Relaxed structures from a DFT study of B on Al's site next to O on N's site in AlN (P63mc)

They can include metastable forms, forms that only their symmetry keeps from distorting, and reference structures, such as a clean host or a free molecule. Many lattices were held, and may come from another functional. Learned potentials proposed many of the starting structures, and made any amorphous part.

A supercell with the defect (79 Al, 1 B, 79 N and 1 O atoms, charge +1), relaxed in r2SCAN:
160
Lattice="-12.4285 0 0 6.2142 -5.3817 9.9579 -1.5536 13.4542 0" pbc="T T T"
Al -12.44 1.81 0.011
Al -9.322 1.795 -0.001
Al -7.766 4.483 -0.001
Al -4.669 4.477 0.006
Al -1.566 4.543 0.039
Al -3.058 7.136 0.039
Al -7.753 9.871 0.001
Al -4.649 9.854 0.005
Al -9.317 12.563 0.002
Al -6.207 12.553 0.005
O -12.199 7.307 1.804
N -10.88 -0.884 1.899
N -7.759 -0.891 1.9
N -4.641 -0.907 1.902
N -1.547 -0.899 1.901
N -9.328 1.803 1.9
N -6.213 1.784 1.898
N -3.1 1.81 1.901
N -0.027 1.853 1.913
N -10.896 4.519 1.896
N -7.776 4.486 1.9
N -4.686 4.468 1.906
N -9.284 7.191 1.894
N -6.179 7.174 1.901
N -4.613 9.819 1.909
N -1.53 9.837 1.896
N -10.846 9.892 1.892
N -7.741 9.872 1.9
N -1.624 4.702 2.011
N -2.947 7.006 2.01
Al -10.89 0.919 2.49
Al -7.772 0.9 2.494
Al -4.657 0.89 2.493
Al -1.553 0.9 2.496
Al -9.333 3.596 2.488
Al -6.237 3.572 2.495
Al -3.152 3.583 2.509
Al -0.022 3.658 2.516
Al -4.677 6.238 2.51
Al -10.824 6.296 2.468
Al -7.748 6.278 2.491
Al -3.051 8.917 2.513
Al -9.296 8.986 2.488
Al -6.195 8.967 2.499
Al 0.043 9.004 2.468
Al -4.643 11.639 2.494
Al -10.869 11.682 2.492
Al -7.759 11.665 2.495
Al -1.547 11.655 2.488
B -1.966 6.038 2.679
N -1.628 6.234 4.158
N -9.325 -1.796 4.392
N -6.216 -1.794 4.394
N -3.105 -1.802 4.392
N 0.004 -1.801 4.387
N -7.773 0.896 4.395
N -4.662 0.889 4.393
N -1.553 0.894 4.394
N 1.549 0.9 4.39
N -9.332 3.591 4.387
N -6.228 3.581 4.395
N -3.128 3.574 4.396
N -0.006 3.594 4.398
N -7.778 6.277 4.391
N -4.683 6.266 4.396
N 1.531 6.283 4.352
N -0.003 8.948 4.351
N -9.32 8.973 4.387
N -6.215 8.967 4.396
N -3.103 8.959 4.394
Al -0.036 7.154 4.901
Al -7.77 -0.899 4.985
Al -4.661 -0.905 4.986
Al -1.551 -0.903 4.981
Al 1.554 -0.895 4.984
Al -9.325 1.794 4.983
Al -6.217 1.787 4.984
Al -3.111 1.779 4.987
Al 0 1.791 4.984
Al -7.779 4.482 4.986
Al -4.681 4.472 4.992
Al -1.57 4.459 4.956
Al 1.552 4.487 4.98
Al -9.333 7.181 4.973
Al -6.231 7.177 4.989
Al -3.136 7.173 4.954
Al -7.768 9.87 4.988
Al -4.662 9.863 4.984
Al -1.549 9.862 4.974
Al 1.553 9.862 4.976
N -1.555 4.497 6.848
N -3.099 7.163 6.846
N -0.027 7.156 6.812
N -6.219 -3.58 6.891
N -3.107 -3.594 6.881
N 0.003 -3.594 6.868
N 3.1 -3.59 6.878
N -7.771 -0.894 6.889
N -4.664 -0.901 6.892
N -1.552 -0.902 6.88
N 1.555 -0.896 6.89
N -6.205 1.795 6.886
N -3.099 1.793 6.884
N 0.009 1.794 6.885
N 3.113 1.791 6.886
N -7.774 4.481 6.89
N -4.662 4.485 6.883
N 1.56 4.482 6.879
N -9.334 7.175 6.872
N -6.221 7.177 6.885
Al -6.224 -1.787 7.489
Al -3.106 -1.798 7.471
Al 0.002 -1.799 7.468
Al 3.109 -1.793 7.48
Al -7.758 0.901 7.469
Al -4.651 0.896 7.469
Al -1.544 0.892 7.47
Al 1.564 0.898 7.482
Al -6.214 3.591 7.47
Al -3.104 3.59 7.462
Al 0.001 3.591 7.461
Al 3.108 3.576 7.486
Al -7.777 6.279 7.47
Al -4.663 6.282 7.463
Al -1.559 6.275 7.472
Al 1.541 6.276 7.455
Al -6.22 8.974 7.476
Al -3.105 8.964 7.458
Al -0.005 8.955 7.452
Al 3.103 8.969 7.47
N -4.672 -4.472 9.377
N -1.554 -4.486 9.359
N 1.559 -4.492 9.358
N 4.66 -4.483 9.371
N -6.24 -1.766 9.41
N -3.11 -1.791 9.372
N 0.001 -1.8 9.368
N 3.121 -1.778 9.397
N -4.639 0.904 9.374
N -1.533 0.896 9.37
N 1.584 0.897 9.398
N 4.705 0.921 9.379
N -6.199 3.601 9.373
N -3.091 3.597 9.361
N 0.008 3.589 9.363
N 3.119 3.554 9.407
N -7.77 6.277 9.371
N -4.656 6.294 9.361
N -1.548 6.283 9.364
N 1.554 6.27 9.361
Al -6.174 1.816 9.93
Al -4.64 4.503 9.949
Al 0.001 -3.596 9.954
Al 3.109 -3.586 9.955
Al -4.659 -0.89 9.955
Al -3.08 1.804 9.951
Al 0.018 1.796 9.956
Al 4.669 4.485 9.954
Al -6.216 7.184 9.956
Al 3.105 7.176 9.957
